Relaxed point defects in CoSi (P213)

Each is one defect in a periodic cell, named by the atoms that it adds and removes. Nearby atoms may have rearranged, and its site needn't be the most stable one. Unless it was free, the lattice is the bulk crystal's, which may come from another functional.

One Co vacancy (Co35Si36), relaxed in LDA:
71
Lattice="0 8.7008 4.3504 8.7008 -4.3504 0 4.3504 0 -8.7008" pbc="T T T"
Co 8.25 -1.713 -6.979
Co 12.611 -1.742 -6.993
Si 6.068 1.718 -6.982
Si 10.483 -2.588 -6.937
Si 3.983 0.439 -6.166
Co 10.434 -0.46 -6.074
Co 6.057 -0.441 -6.092
Si 8.304 0.41 -6.121
Si 12.647 0.406 -6.118
Co 6.062 3.885 -6.074
Co 11.338 -2.63 -4.801
Si 9.111 -1.77 -4.755
Co 6.975 1.714 -4.816
Co 11.327 1.722 -4.798
Si 9.099 2.581 -4.76
Co 6.975 6.074 -4.801
Si 4.754 6.919 -4.751
Si 4.761 2.574 -4.747
Si 6.936 -0.405 -3.944
Si 11.279 -0.409 -3.94
Co 4.813 0.451 -3.889
Co 9.156 0.453 -3.896
Si 6.926 3.943 -3.949
Si 11.266 3.951 -3.947
Co 4.796 4.798 -3.888
Co 9.147 4.813 -3.908
Co 3.898 7.026 -2.662
Co 8.251 -1.723 -2.628
Si 1.762 1.762 -2.567
Si 6.126 1.769 -2.577
Si 10.47 1.77 -2.579
Co 3.891 2.622 -2.618
Co 8.248 2.63 -2.629
Si 6.116 6.134 -2.59
Si 3.941 0.401 -1.764
Si 8.302 0.395 -1.76
Si 3.946 4.75 -1.764
Si 8.297 4.761 -1.778
Co 6.074 -0.466 -1.714
Co 10.423 -0.458 -1.712
Co 6.074 3.901 -1.722
Co 10.425 3.903 -1.726
Co 7.024 -2.659 -0.451
Co 6.982 1.722 -0.453
Co 2.637 6.076 -0.467
Co 6.98 6.08 -0.461
Si 4.741 -1.756 -0.399
Si 9.139 -1.816 -0.366
Co 2.609 1.706 -0.439
Si 4.758 2.582 -0.403
Si 9.109 2.582 -0.409
Si 4.754 6.936 -0.41
Si 2.535 -0.367 0.439
Si 6.938 -0.41 0.403
Si 2.578 3.951 0.412
Si 6.933 3.951 0.404
Co 9.162 4.8 0.447
Si 2.593 8.302 0.391
Co 4.81 0.46 0.456
Co 9.158 0.46 0.459
Co 4.804 4.81 0.457
Co 3.885 2.625 1.715
Co 8.253 2.631 1.721
Co 3.882 6.986 1.723
Si 6.124 1.775 1.771
Si 1.771 6.124 1.771
Si 6.119 6.124 1.773
Co 6.072 3.904 2.626
Si 3.937 4.753 2.579
Si 8.3 4.757 2.567
Co 1.69 8.251 2.674

One Si vacancy (Co36Si35), relaxed in LDA:
71
Lattice="0 8.7008 4.3504 8.7008 -4.3504 0 4.3504 0 -8.7008" pbc="T T T"
Co 4.79 0.442 -8.259
Co 8.235 -1.709 -6.984
Co 12.546 -1.696 -7.001
Si 10.461 -2.57 -6.926
Si 4.015 0.463 -6.158
Si 8.207 0.462 -6.163
Co 10.379 -0.436 -6.067
Si 12.646 0.4 -6.119
Co 6.066 3.946 -6.065
Co 6.046 -0.504 -6.049
Co 11.336 -2.633 -4.819
Si 9.095 -1.758 -4.757
Co 6.985 1.716 -4.756
Co 11.333 1.721 -4.807
Si 4.811 2.537 -4.845
Si 9.088 2.573 -4.765
Co 6.988 6.078 -4.792
Si 4.756 6.936 -4.75
Si 6.934 -0.402 -3.952
Si 11.286 -0.408 -3.964
Si 6.924 3.934 -3.965
Co 4.812 0.446 -3.903
Co 9.163 0.459 -3.879
Si 11.282 3.952 -3.939
Co 4.809 4.816 -3.893
Co 9.157 4.811 -3.891
Co 3.911 2.634 -2.676
Co 8.249 -1.716 -2.626
Si 1.778 1.775 -2.594
Si 6.127 1.768 -2.589
Si 10.476 1.766 -2.571
Co 8.254 2.634 -2.628
Si 6.123 6.115 -2.579
Co 3.89 6.986 -2.629
Si 3.949 0.4 -1.785
Si 8.303 0.39 -1.758
Si 3.941 4.736 -1.767
Si 8.299 4.752 -1.773
Co 6.066 -0.465 -1.716
Co 10.421 -0.471 -1.713
Co 6.068 3.887 -1.721
Co 10.426 3.897 -1.714
Co 6.989 -2.63 -0.454
Co 2.653 1.699 -0.509
Co 6.985 1.718 -0.463
Co 6.992 6.057 -0.454
Si 4.741 -1.763 -0.399
Si 4.746 2.581 -0.405
Si 9.112 2.575 -0.403
Co 2.628 6.035 -0.445
Si 4.742 6.915 -0.402
Si 9.164 -1.806 -0.332
Si 6.918 -0.398 0.402
Co 4.8 0.464 0.448
Si 6.928 3.942 0.406
Si 2.589 8.295 0.39
Si 2.542 -0.331 0.462
Co 9.15 0.453 0.463
Si 2.539 3.859 0.46
Co 4.813 4.804 0.463
Co 9.162 4.808 0.454
Co 3.943 2.635 1.718
Co 8.242 2.639 1.717
Co 3.888 6.979 1.718
Si 6.114 1.778 1.772
Si 1.77 6.117 1.779
Si 6.123 6.121 1.775
Co 6.07 3.906 2.642
Si 3.93 4.737 2.578
Si 8.303 4.761 2.584
Co 1.719 8.243 2.636
